Relaxed structures from a DFT study of Ti at the coincidence interface of Cu(111) with C-terminated 3C-SiC(-1-1-1)

They can include metastable forms and reference structures, such as a clean host or a free molecule. Learned potentials proposed many of the starting structures, and made any amorphous part.

A periodic cell (C36Cu90Si36Ti), relaxed in r2SCAN with the first 31 atoms held:
163
Lattice="8.8487 2.1895 0 -6.3205 6.5684 0 0 0 24.6943" pbc="T T T"
C 0.001 0.001 20.831
C 5.888 1.471 20.833
C -2.095 2.19 20.832
C 0.859 2.926 20.833
C 3.794 3.65 20.831
C -1.263 5.11 20.837
C 1.683 5.849 20.832
C 4.634 6.554 20.833
C -3.376 7.291 20.832
Si -0.4 1.711 21.481
Si 2.542 2.426 21.503
Si 5.48 3.178 21.503
Si -2.523 3.886 21.495
Si 0.427 4.63 21.495
Si 3.36 5.346 21.503
Si -4.638 6.063 21.481
Si -1.692 6.813 21.495
Si 1.25 7.556 21.481
Cu 0.001 0.001 23.526
Cu -1.202 2.199 23.702
Cu 1.297 2.203 23.661
Cu 3.759 2.185 23.695
Cu 6.296 2.212 23.661
Cu 2.542 4.413 23.695
Cu 5.08 4.353 23.695
Cu -3.814 6.512 23.702
Cu 3.789 6.536 23.661
Cu 1.228 6.618 23.702
Cu -2.509 4.327 23.794
Cu 0.038 4.422 23.794
Cu -1.317 6.581 23.794
Cu 0.064 1.425 1.046
Cu 1.31 8.022 1.047
Cu 2.587 1.42 1.09
Cu 5.107 1.456 1.112
Cu -1.205 3.621 1.117
Cu 1.328 3.61 1.102
Cu 3.84 3.623 1.108
Cu 6.372 3.638 1.089
Cu -5.023 5.8 1.051
Cu -2.49 5.803 1.122
Cu 0.043 5.828 1.119
Cu 2.56 5.81 1.085
Cu 5.085 5.803 1.113
Cu 1.359 0.669 3.129
Cu 0.1 2.855 3.145
Cu 7.681 2.869 3.128
Cu 2.614 7.249 3.127
Cu -2.44 2.869 3.162
Cu 2.627 2.857 3.161
Cu 5.152 2.881 3.166
Cu -3.712 5.056 3.157
Cu -1.172 5.057 3.168
Cu 1.356 5.051 3.153
Cu 3.871 5.056 3.163
Cu -2.43 7.25 3.166
Cu 0.098 7.261 3.153
Cu -1.129 2.106 5.203
Cu 1.406 2.098 5.208
Cu 3.936 2.114 5.227
Cu 6.458 2.12 5.213
Cu -2.397 4.306 5.211
Cu 0.14 4.293 5.205
Cu 2.661 4.292 5.221
Cu 5.183 4.309 5.224
Cu -6.182 6.489 5.194
Cu -3.651 6.495 5.213
Cu -1.117 6.499 5.216
Cu 1.406 6.49 5.201
Cu 3.921 6.495 5.21
Cu -1.089 3.543 7.249
Cu 0.175 1.348 7.26
Cu 2.721 1.355 7.293
Cu 5.24 1.366 7.3
Cu 1.446 3.522 7.273
Cu 3.966 3.54 7.302
Cu 6.483 3.552 7.278
Cu -4.875 5.742 7.26
Cu -2.334 5.75 7.272
Cu 0.193 5.728 7.258
Cu 2.708 5.729 7.266
Cu 5.228 5.748 7.271
Cu 1.445 7.925 7.254
Cu 1.475 0.608 9.331
Cu -2.323 2.827 9.316
Cu 0.191 2.768 9.315
Cu 7.779 2.79 9.313
Cu 1.506 4.938 9.321
Cu -3.555 5.022 9.319
Cu -1.013 4.965 9.306
Cu 4.018 4.998 9.339
Cu 0.249 7.144 9.32
Cu 2.758 7.173 9.324
Cu 2.761 2.755 9.4
Cu 5.259 2.802 9.407
Cu -2.264 7.187 9.403
Cu 6.582 1.939 11.342
Cu 1.604 6.309 11.347
Cu -6.14 6.44 11.34
Cu -1.122 2.043 11.37
Cu 1.405 2.075 11.389
Cu 0.288 4.155 11.392
Cu 2.881 4.222 11.388
Cu -2.228 4.322 11.383
Cu 5.371 4.312 11.406
Cu -0.923 6.301 11.377
Cu -3.582 6.505 11.358
Cu 4.134 6.5 11.356
Ti 4.116 1.995 12.002
C 5.825 1.5 13.238
C 3.752 3.654 13.246
C -1.289 5.124 13.241
C 2.932 0.775 13.262
C -2.144 2.229 13.253
C 8.809 2.221 13.315
C 0.786 2.944 13.257
C -4.236 4.407 13.304
C 1.647 5.856 13.303
Si -0.465 1.727 13.885
Si 2.417 2.477 13.937
Si 5.487 3.231 13.924
Si -2.556 3.92 13.891
Si 0.388 4.645 13.892
Si 3.334 5.396 13.884
Si -4.681 6.1 13.885
Si -1.705 6.774 13.923
Si 1.236 7.564 13.871
C -0.452 1.726 15.791
C 2.502 2.451 15.803
C 5.448 3.181 15.795
C -2.546 3.913 15.792
C 0.395 4.636 15.793
C 3.35 5.364 15.785
C -4.654 6.106 15.787
C -1.709 6.83 15.796
C 1.228 7.561 15.779
Si 1.23 1.228 16.426
Si 4.189 1.962 16.427
Si 7.145 2.691 16.422
Si -0.865 3.423 16.43
Si 2.081 4.163 16.428
Si 5.035 4.893 16.425
Si -2.977 5.607 16.427
Si -0.016 6.339 16.426
Si 2.924 7.074 16.407
C 1.25 1.227 18.311
C 4.197 1.955 18.31
C 7.148 2.687 18.308
C -0.852 3.418 18.316
C 2.095 4.149 18.313
C 5.047 4.874 18.311
C -2.963 5.603 18.313
C -0.016 6.338 18.312
C 2.935 7.066 18.3
Si 2.935 0.734 18.945
Si 5.885 1.473 18.944
Si -2.112 2.2 18.945
Si 8.836 2.198 18.936
Si 0.836 2.93 18.946
Si 3.781 3.66 18.945
Si 1.671 5.854 18.943
Si 4.62 6.574 18.942
Si -1.275 5.117 18.951

A periodic cell (C36Cu90Si36Ti), relaxed in r2SCAN with the first 31 atoms held:
163
Lattice="8.8487 2.1895 0 -6.3205 6.5684 0 0 0 24.6943" pbc="T T T"
C 0.001 0.001 20.831
C 5.888 1.471 20.833
C -2.095 2.19 20.832
C 0.859 2.926 20.833
C 3.794 3.65 20.831
C -1.263 5.11 20.837
C 1.683 5.849 20.832
C 4.634 6.554 20.833
C -3.376 7.291 20.832
Si -0.4 1.711 21.481
Si 2.542 2.426 21.503
Si 5.48 3.178 21.503
Si -2.523 3.886 21.495
Si 0.427 4.63 21.495
Si 3.36 5.346 21.503
Si -4.638 6.063 21.481
Si -1.692 6.813 21.495
Si 1.25 7.556 21.481
Cu 0.001 0.001 23.526
Cu -1.202 2.199 23.702
Cu 1.297 2.203 23.661
Cu 3.759 2.185 23.695
Cu 6.296 2.212 23.661
Cu 2.542 4.413 23.695
Cu 5.08 4.353 23.695
Cu -3.814 6.512 23.702
Cu 3.789 6.536 23.661
Cu 1.228 6.618 23.702
Cu -2.509 4.327 23.794
Cu 0.038 4.422 23.794
Cu -1.317 6.581 23.794
Cu 0.026 1.355 1.041
Cu 2.549 1.353 1.093
Cu 5.067 1.39 1.116
Cu 1.288 3.542 1.103
Cu -1.243 3.552 1.114
Cu 3.799 3.555 1.106
Cu 6.333 3.568 1.087
Cu -5.061 5.734 1.053
Cu -2.526 5.737 1.123
Cu 2.52 5.743 1.092
Cu 5.046 5.736 1.105
Cu 0.002 5.762 1.12
Cu 1.269 7.954 1.056
Cu 1.284 0.542 3.132
Cu 0.026 2.724 3.145
Cu 7.609 2.741 3.131
Cu 2.54 7.122 3.137
Cu -2.513 2.74 3.155
Cu 2.552 2.73 3.163
Cu 5.077 2.752 3.165
Cu -3.785 4.927 3.158
Cu -1.245 4.927 3.165
Cu 1.278 4.922 3.157
Cu 3.799 4.927 3.161
Cu -2.504 7.121 3.17
Cu 0.021 7.131 3.156
Cu -1.234 1.915 5.207
Cu 1.297 1.913 5.215
Cu 3.823 1.925 5.228
Cu 6.351 1.928 5.207
Cu -2.5 4.112 5.207
Cu 0.027 4.098 5.212
Cu 2.546 4.107 5.22
Cu 5.077 4.117 5.22
Cu -3.761 6.307 5.216
Cu -1.227 6.3 5.214
Cu 1.29 6.301 5.205
Cu 3.811 6.304 5.21
Cu 2.561 8.494 5.207
Cu 0.044 1.1 7.291
Cu 2.567 1.11 7.303
Cu -1.228 3.277 7.274
Cu 1.292 3.275 7.29
Cu 3.809 3.299 7.287
Cu 6.346 3.296 7.267
Cu -5.012 5.497 7.271
Cu -2.477 5.485 7.264
Cu 0.045 5.472 7.266
Cu 2.556 5.485 7.268
Cu 5.084 5.494 7.258
Cu -1.22 7.677 7.27
Cu 1.304 7.678 7.254
Cu 5.07 2.494 9.331
Cu 7.596 2.482 9.318
Cu -1.185 4.635 9.325
Cu 1.318 4.644 9.343
Cu -3.714 4.683 9.308
Cu 3.823 4.706 9.331
Cu 6.325 4.675 9.319
Cu 0.07 6.842 9.325
Cu -2.442 6.854 9.331
Cu 2.583 6.874 9.308
Cu 0.039 2.428 9.4
Cu 2.542 2.467 9.409
Cu -4.991 6.859 9.403
Cu 6.261 1.632 11.341
Cu 1.412 6.034 11.348
Cu 2.459 8.254 11.312
Cu 3.831 1.61 11.396
Cu -1.38 1.682 11.364
Cu -2.415 3.841 11.399
Cu 0.156 3.793 11.411
Cu 2.67 3.892 11.419
Cu 5.034 3.89 11.407
Cu -1.116 5.928 11.375
Cu -3.632 6 11.375
Cu 3.935 6.176 11.364
Ti 1.257 1.485 11.992
C 2.923 0.856 13.213
C 0.037 0.144 13.258
C 5.897 1.564 13.307
C -2.126 2.292 13.256
C 0.84 3.024 13.279
C 3.802 3.771 13.264
C -4.2 4.48 13.264
C -1.27 5.196 13.282
C 1.697 5.943 13.319
Si -0.493 1.819 13.938
Si 2.584 2.59 13.939
Si 5.476 3.256 13.889
Si -2.532 3.985 13.902
Si 0.419 4.752 13.905
Si 3.38 5.462 13.889
Si -4.624 6.136 13.912
Si -1.675 6.907 13.871
Si 1.266 7.645 13.867
C -0.422 1.778 15.807
C 2.527 2.506 15.802
C 5.475 3.238 15.793
C -2.526 3.959 15.797
C 0.421 4.693 15.798
C 3.379 5.427 15.795
C -4.628 6.159 15.792
C -1.695 6.884 15.776
C 1.273 7.625 15.78
Si 1.264 1.283 16.428
Si 4.221 2.011 16.425
Si 7.156 2.74 16.427
Si -0.843 3.483 16.436
Si 2.108 4.218 16.429
Si 5.058 4.932 16.43
Si -2.942 5.659 16.426
Si 0.001 6.402 16.41
Si 2.948 7.122 16.42
C 1.265 1.257 18.31
C 4.21 1.985 18.311
C 7.164 2.718 18.312
C -0.838 3.447 18.317
C 2.11 4.18 18.313
C 5.061 4.903 18.316
C -2.949 5.632 18.312
C -0.002 6.372 18.303
C 2.952 7.098 18.308
Si 0 0.036 18.938
Si 2.949 0.76 18.945
Si 5.897 1.5 18.944
Si -2.101 2.227 18.947
Si 0.85 2.957 18.946
Si 3.794 3.686 18.946
Si -4.214 4.409 18.945
Si -1.262 5.147 18.949
Si 1.683 5.882 18.942

A periodic cell (C36Cu90Si36Ti), relaxed in r2SCAN with the first 31 atoms held:
163
Lattice="8.8487 2.1895 0 -6.3205 6.5684 0 0 0 24.6943" pbc="T T T"
C 0.001 0.001 20.831
C 5.888 1.471 20.833
C -2.095 2.19 20.832
C 0.859 2.926 20.833
C 3.794 3.65 20.831
C -1.263 5.11 20.837
C 1.683 5.849 20.832
C 4.634 6.554 20.833
C -3.376 7.291 20.832
Si -0.4 1.711 21.481
Si 2.542 2.426 21.503
Si 5.48 3.178 21.503
Si -2.523 3.886 21.495
Si 0.427 4.63 21.495
Si 3.36 5.346 21.503
Si -4.638 6.063 21.481
Si -1.692 6.813 21.495
Si 1.25 7.556 21.481
Cu 0.001 0.001 23.526
Cu -1.202 2.199 23.702
Cu 1.297 2.203 23.661
Cu 3.759 2.185 23.695
Cu 6.296 2.212 23.661
Cu 2.542 4.413 23.695
Cu 5.08 4.353 23.695
Cu -3.814 6.512 23.702
Cu 3.789 6.536 23.661
Cu 1.228 6.618 23.702
Cu -2.509 4.327 23.794
Cu 0.038 4.422 23.794
Cu -1.317 6.581 23.794
Cu 0.041 1.458 1.047
Cu 1.288 8.053 1.048
Cu 2.564 1.452 1.088
Cu 5.083 1.486 1.108
Cu 1.306 3.642 1.106
Cu -1.226 3.652 1.118
Cu 3.817 3.655 1.107
Cu 6.351 3.671 1.088
Cu -5.045 5.832 1.053
Cu -2.511 5.834 1.117
Cu 2.538 5.84 1.084
Cu 5.061 5.834 1.111
Cu 0.021 5.858 1.118
Cu 1.313 0.733 3.127
Cu 7.64 2.933 3.129
Cu 2.571 7.308 3.126
Cu -2.483 2.931 3.16
Cu 0.058 2.917 3.15
Cu 2.586 2.917 3.159
Cu 5.111 2.941 3.16
Cu -3.752 5.116 3.151
Cu -1.213 5.117 3.164
Cu 1.312 5.112 3.157
Cu 3.828 5.115 3.163
Cu -2.472 7.308 3.161
Cu 0.055 7.322 3.151
Cu -1.192 2.203 5.207
Cu 1.342 2.193 5.211
Cu 3.878 2.199 5.219
Cu 6.401 2.212 5.21
Cu -2.455 4.394 5.213
Cu 0.073 4.384 5.213
Cu 2.597 4.38 5.218
Cu 5.124 4.398 5.22
Cu -6.246 6.577 5.191
Cu -3.719 6.584 5.202
Cu -1.178 6.582 5.211
Cu 1.339 6.579 5.205
Cu 3.863 6.585 5.2
Cu 0.088 1.466 7.253
Cu 2.632 1.475 7.274
Cu 5.171 1.477 7.277
Cu 1.352 3.649 7.28
Cu -1.17 3.666 7.283
Cu 3.887 3.661 7.28
Cu 6.412 3.676 7.277
Cu 0.109 5.842 7.278
Cu 2.631 5.845 7.25
Cu -4.957 5.859 7.257
Cu -2.421 5.869 7.257
Cu 5.151 5.869 7.27
Cu 1.367 8.038 7.26
Cu 1.369 0.752 9.321
Cu 2.638 2.92 9.345
Cu 7.682 2.92 9.318
Cu -2.435 2.972 9.348
Cu 1.41 5.086 9.34
Cu 3.928 5.139 9.324
Cu -3.654 5.179 9.318
Cu -2.377 7.34 9.337
Cu 0.157 7.286 9.339
Cu 2.675 7.307 9.313
Cu 0.084 2.919 9.354
Cu 5.179 2.947 9.352
Cu -1.129 5.136 9.354
Cu 1.514 6.527 11.346
Cu -6.216 6.576 11.338
Cu 6.426 2.101 11.383
Cu -1.245 2.154 11.357
Cu 1.338 2.203 11.381
Cu 2.786 4.389 11.387
Cu -2.388 4.479 11.408
Cu -1.114 6.616 11.422
Cu 4.042 6.639 11.355
Cu -3.643 6.7 11.366
Cu 3.909 2.244 11.461
Cu 5.231 4.39 11.467
Ti 0.163 4.379 11.612
C 3.781 3.648 13.228
C -1.247 5.1 13.21
C 2.931 0.739 13.289
C 0.807 2.951 13.265
C -4.222 4.387 13.291
C 6.717 4.38 13.259
C 1.635 5.794 13.264
C -0.443 8.018 13.269
C 2.509 8.75 13.322
Si -0.449 1.697 13.879
Si 2.509 2.449 13.874
Si 5.462 3.153 13.869
Si -2.544 3.884 13.889
Si 3.358 5.346 13.858
Si -4.654 6.086 13.883
Si -1.701 6.818 13.888
Si 1.24 7.531 13.872
Si 0.422 4.633 14.03
C -0.438 1.706 15.788
C 2.514 2.438 15.78
C 5.463 3.161 15.776
C -2.535 3.896 15.787
C 3.356 5.349 15.773
C -4.644 6.083 15.793
C -1.696 6.804 15.787
C 1.248 7.531 15.786
C 0.401 4.618 15.858
Si 1.251 1.215 16.411
Si 4.2 1.946 16.409
Si 7.151 2.671 16.407
Si -0.869 3.39 16.443
Si 2.113 4.132 16.433
Si 5.044 4.864 16.406
Si -2.965 5.595 16.421
Si -0.017 6.342 16.442
Si 2.939 7.055 16.409
C 1.258 1.218 18.306
C 4.204 1.945 18.304
C 7.156 2.675 18.304
C -0.848 3.405 18.323
C 2.104 4.139 18.317
C 5.052 4.863 18.303
C -2.956 5.591 18.312
C -0.011 6.33 18.323
C 2.943 7.053 18.305
Si 5.889 1.467 18.942
Si 8.843 2.189 18.93
Si 0.843 2.918 18.943
Si 3.79 3.648 18.941
Si 6.739 4.376 18.941
Si 1.679 5.845 18.943
Si 4.627 6.563 18.938
Si -3.379 7.294 18.939
Si -1.273 5.109 18.951

A periodic cell (C36Cu90Si36Ti), relaxed in r2SCAN with the first 31 atoms held:
163
Lattice="8.8487 2.1895 0 -6.3205 6.5684 0 0 0 24.6943" pbc="T T T"
C 0.001 0.001 20.831
C 5.888 1.471 20.833
C -2.095 2.19 20.832
C 0.859 2.926 20.833
C 3.794 3.65 20.831
C -1.263 5.11 20.837
C 1.683 5.849 20.832
C 4.634 6.554 20.833
C -3.376 7.291 20.832
Si -0.4 1.711 21.481
Si 2.542 2.426 21.503
Si 5.48 3.178 21.503
Si -2.523 3.886 21.495
Si 0.427 4.63 21.495
Si 3.36 5.346 21.503
Si -4.638 6.063 21.481
Si -1.692 6.813 21.495
Si 1.25 7.556 21.481
Cu 0.001 0.001 23.526
Cu -1.202 2.199 23.702
Cu 1.297 2.203 23.661
Cu 3.759 2.185 23.695
Cu 6.296 2.212 23.661
Cu 2.542 4.413 23.695
Cu 5.08 4.353 23.695
Cu -3.814 6.512 23.702
Cu 3.789 6.536 23.661
Cu 1.228 6.618 23.702
Cu -2.509 4.327 23.794
Cu 0.038 4.422 23.794
Cu -1.317 6.581 23.794
Cu 0.021 1.453 1.047
Cu -5.069 5.828 1.048
Cu 1.264 8.049 1.048
Cu 2.542 1.448 1.084
Cu 5.061 1.484 1.106
Cu -1.246 3.648 1.117
Cu 1.285 3.638 1.105
Cu 3.795 3.651 1.104
Cu 6.33 3.667 1.085
Cu -2.534 5.829 1.117
Cu 2.514 5.838 1.084
Cu 5.04 5.832 1.106
Cu -0.002 5.854 1.117
Cu 1.273 0.724 3.126
Cu 0.017 2.91 3.146
Cu 7.598 2.926 3.126
Cu -3.798 5.108 3.148
Cu 0.012 7.313 3.147
Cu 2.528 7.303 3.127
Cu -2.524 2.925 3.156
Cu 2.543 2.909 3.153
Cu 5.071 2.935 3.153
Cu -1.256 5.11 3.163
Cu 1.269 5.106 3.155
Cu 3.784 5.111 3.154
Cu -2.515 7.301 3.156
Cu 0.013 0.003 5.189
Cu -1.252 2.192 5.202
Cu 1.281 2.18 5.203
Cu 3.819 2.192 5.206
Cu 6.34 2.2 5.202
Cu -2.522 4.386 5.208
Cu 0.01 4.372 5.209
Cu 2.535 4.368 5.207
Cu 5.059 4.392 5.206
Cu -3.779 6.569 5.202
Cu -1.244 6.571 5.207
Cu 1.275 6.57 5.203
Cu 3.793 6.573 5.203
Cu 0.01 1.455 7.257
Cu 2.567 1.466 7.252
Cu 5.095 1.464 7.265
Cu 1.272 3.631 7.265
Cu 3.808 3.65 7.271
Cu -1.262 3.652 7.271
Cu 6.32 3.668 7.254
Cu -5.045 5.848 7.257
Cu 0.023 5.828 7.269
Cu 2.538 5.818 7.253
Cu -2.505 5.852 7.269
Cu 5.058 5.857 7.266
Cu 1.289 8.03 7.258
Cu 1.302 0.76 9.303
Cu -0.027 2.902 9.326
Cu 2.552 2.918 9.335
Cu 5.076 2.927 9.335
Cu 7.571 2.926 9.304
Cu -2.559 2.957 9.337
Cu -1.243 5.113 9.339
Cu 1.282 5.051 9.337
Cu 3.808 5.108 9.335
Cu -3.768 5.163 9.327
Cu -2.455 7.329 9.338
Cu 0.062 7.272 9.327
Cu 2.562 7.27 9.304
Cu 6.288 2.057 11.357
Cu -1.405 2.167 11.358
Cu 1.186 2.304 11.357
Cu -0.047 4.356 11.419
Cu 2.594 4.386 11.448
Cu -2.494 4.457 11.418
Cu 1.387 6.443 11.357
Cu -1.187 6.529 11.421
Cu 3.958 6.597 11.357
Cu -3.717 6.725 11.358
Cu 3.784 2.231 11.45
Cu 5.061 4.343 11.452
Ti -6.302 6.569 11.459
C 3.796 3.651 13.232
C -1.26 5.111 13.22
C 2.956 0.74 13.287
C 0.836 2.916 13.281
C -4.21 4.392 13.284
C 6.736 4.38 13.283
C 1.695 5.834 13.286
C -0.409 8.024 13.281
C 0.004 0.002 13.413
Si -0.432 1.725 13.914
Si 2.526 2.44 13.874
Si 5.48 3.157 13.874
Si -2.522 3.896 13.885
Si 0.422 4.626 13.885
Si 3.381 5.356 13.875
Si -4.608 6.086 13.916
Si -1.682 6.811 13.885
Si 1.257 7.522 13.914
C -0.425 1.713 15.81
C 2.532 2.439 15.782
C 5.476 3.163 15.781
C -2.523 3.9 15.788
C 0.418 4.623 15.788
C 3.377 5.351 15.782
C -4.623 6.085 15.812
C -1.679 6.809 15.788
C 1.263 7.535 15.81
Si 1.267 1.223 16.419
Si 4.214 1.948 16.41
Si 7.161 2.677 16.418
Si -0.842 3.412 16.427
Si 2.11 4.139 16.411
Si 5.06 4.866 16.41
Si -2.943 5.597 16.427
Si 0 6.324 16.427
Si 2.955 7.054 16.419
C 1.267 1.22 18.312
C 4.212 1.946 18.307
C 7.163 2.677 18.312
C -0.838 3.411 18.317
C 2.109 4.141 18.308
C 5.062 4.864 18.307
C -2.946 5.593 18.317
C -0.002 6.327 18.317
C 2.953 7.055 18.312
Si 0.002 0.002 18.93
Si 5.896 1.465 18.939
Si -2.1 2.192 18.939
Si 0.85 2.923 18.939
Si 3.794 3.651 18.936
Si -1.262 5.11 18.95
Si 1.684 5.844 18.939
Si 4.636 6.564 18.939
Si -3.371 7.295 18.939

A periodic cell (C36Cu90Si36Ti), relaxed in r2SCAN with the first 31 atoms held:
163
Lattice="8.8487 2.1895 0 -6.3205 6.5684 0 0 0 24.6943" pbc="T T T"
C 0.001 0.001 20.831
C 5.888 1.471 20.833
C -2.095 2.19 20.832
C 0.859 2.926 20.833
C 3.794 3.65 20.831
C -1.263 5.11 20.837
C 1.683 5.849 20.832
C 4.634 6.554 20.833
C -3.376 7.291 20.832
Si -0.4 1.711 21.481
Si 2.542 2.426 21.503
Si 5.48 3.178 21.503
Si -2.523 3.886 21.495
Si 0.427 4.63 21.495
Si 3.36 5.346 21.503
Si -4.638 6.063 21.481
Si -1.692 6.813 21.495
Si 1.25 7.556 21.481
Cu 0.001 0.001 23.526
Cu -1.202 2.199 23.702
Cu 1.297 2.203 23.661
Cu 3.759 2.185 23.695
Cu 6.296 2.212 23.661
Cu 2.542 4.413 23.695
Cu 5.08 4.353 23.695
Cu -3.814 6.512 23.702
Cu 3.789 6.536 23.661
Cu 1.228 6.618 23.702
Cu -2.509 4.327 23.794
Cu 0.038 4.422 23.794
Cu -1.317 6.581 23.794
Cu 0.018 1.454 1.043
Cu -5.067 5.83 1.043
Cu 1.264 8.046 1.043
Cu 2.541 1.449 1.09
Cu 5.061 1.483 1.107
Cu -1.249 3.646 1.118
Cu 1.284 3.638 1.107
Cu 3.795 3.65 1.106
Cu 6.327 3.666 1.09
Cu -2.535 5.831 1.118
Cu 2.515 5.836 1.09
Cu 5.039 5.831 1.108
Cu 0 5.853 1.118
Cu 1.265 0.729 3.12
Cu 0.014 2.909 3.149
Cu 7.596 2.915 3.119
Cu 0.012 7.311 3.15
Cu 2.537 7.306 3.12
Cu -2.527 2.922 3.159
Cu 2.544 2.911 3.163
Cu 5.067 2.933 3.163
Cu -3.797 5.108 3.151
Cu -1.256 5.109 3.157
Cu 1.273 5.103 3.158
Cu 3.787 5.107 3.164
Cu -2.516 7.304 3.159
Cu -1.258 2.169 5.186
Cu 1.276 2.186 5.215
Cu 3.812 2.191 5.228
Cu 6.334 2.191 5.213
Cu -2.521 4.382 5.202
Cu 0.011 4.372 5.202
Cu 2.538 4.371 5.229
Cu 5.062 4.384 5.228
Cu -6.309 6.568 5.196
Cu -3.794 6.582 5.186
Cu -1.247 6.57 5.202
Cu 1.295 6.573 5.187
Cu 3.801 6.57 5.215
Cu -1.261 3.623 7.239
Cu 0.042 5.84 7.238
Cu -2.53 5.859 7.238
Cu 0.007 1.45 7.26
Cu 5.081 1.447 7.288
Cu 2.542 1.47 7.279
Cu 1.264 3.644 7.288
Cu 3.806 3.647 7.299
Cu 6.323 3.642 7.28
Cu -5.047 5.848 7.259
Cu 2.553 5.831 7.279
Cu 5.074 5.852 7.288
Cu 1.29 8.026 7.259
Cu 1.283 0.725 9.335
Cu 0.013 2.881 9.34
Cu 7.601 2.924 9.335
Cu -3.806 5.13 9.339
Ti -1.248 5.108 9.327
Cu 0.051 7.313 9.339
Cu 2.54 7.296 9.335
Cu -2.545 2.894 9.361
Cu 2.537 2.931 9.367
Cu 5.063 2.905 9.368
Cu 1.319 5.091 9.359
Cu 3.824 5.106 9.367
Cu -2.517 7.338 9.36
Cu 6.331 2.094 11.391
Cu -1.368 2.169 11.386
Cu 1.198 2.237 11.392
Cu 1.358 6.472 11.384
Cu -6.308 6.566 11.355
Cu 3.894 6.612 11.39
Cu -3.735 6.682 11.385
Cu 3.785 2.214 11.49
Cu -0.025 4.321 11.462
Cu 5.065 4.348 11.49
Cu -2.536 4.447 11.46
Cu 2.579 4.384 11.487
Cu -1.177 6.559 11.462
C 3.795 3.652 13.247
C -1.261 5.111 13.245
C 0.003 0.003 13.336
C 2.956 0.75 13.291
C 0.829 2.932 13.285
C -4.194 4.391 13.288
C 6.727 4.376 13.29
C 1.702 5.829 13.293
C -0.419 8.012 13.286
Si -0.427 1.705 13.883
Si 2.516 2.444 13.88
Si 5.48 3.147 13.88
Si -2.526 3.885 13.902
Si 0.433 4.63 13.902
Si 3.389 5.363 13.881
Si -4.63 6.092 13.883
Si -1.691 6.82 13.901
Si 1.272 7.538 13.883
C -0.424 1.709 15.795
C 2.529 2.441 15.787
C 5.476 3.161 15.787
C -2.521 3.898 15.798
C 0.418 4.627 15.798
C 3.379 5.353 15.788
C -4.628 6.087 15.796
C -1.683 6.808 15.797
C 1.266 7.538 15.796
Si 1.264 1.221 16.411
Si 4.212 1.948 16.414
Si 7.165 2.675 16.411
Si -0.839 3.407 16.424
Si 2.111 4.142 16.414
Si 5.061 4.864 16.414
Si -2.95 5.597 16.423
Si 0.003 6.33 16.424
Si 2.955 7.059 16.411
C 1.266 1.219 18.309
C 4.211 1.946 18.311
C 7.164 2.677 18.309
C -0.837 3.409 18.317
C 2.11 4.142 18.311
C 5.062 4.864 18.311
C -2.948 5.593 18.316
C -0.002 6.33 18.316
C 2.952 7.056 18.309
Si 0.002 0.002 18.928
Si 5.897 1.466 18.937
Si -2.099 2.191 18.937
Si 0.85 2.922 18.938
Si 3.794 3.651 18.936
Si -1.262 5.111 18.946
Si 1.684 5.846 18.937
Si 4.635 6.564 18.937
Si -3.373 7.294 18.937
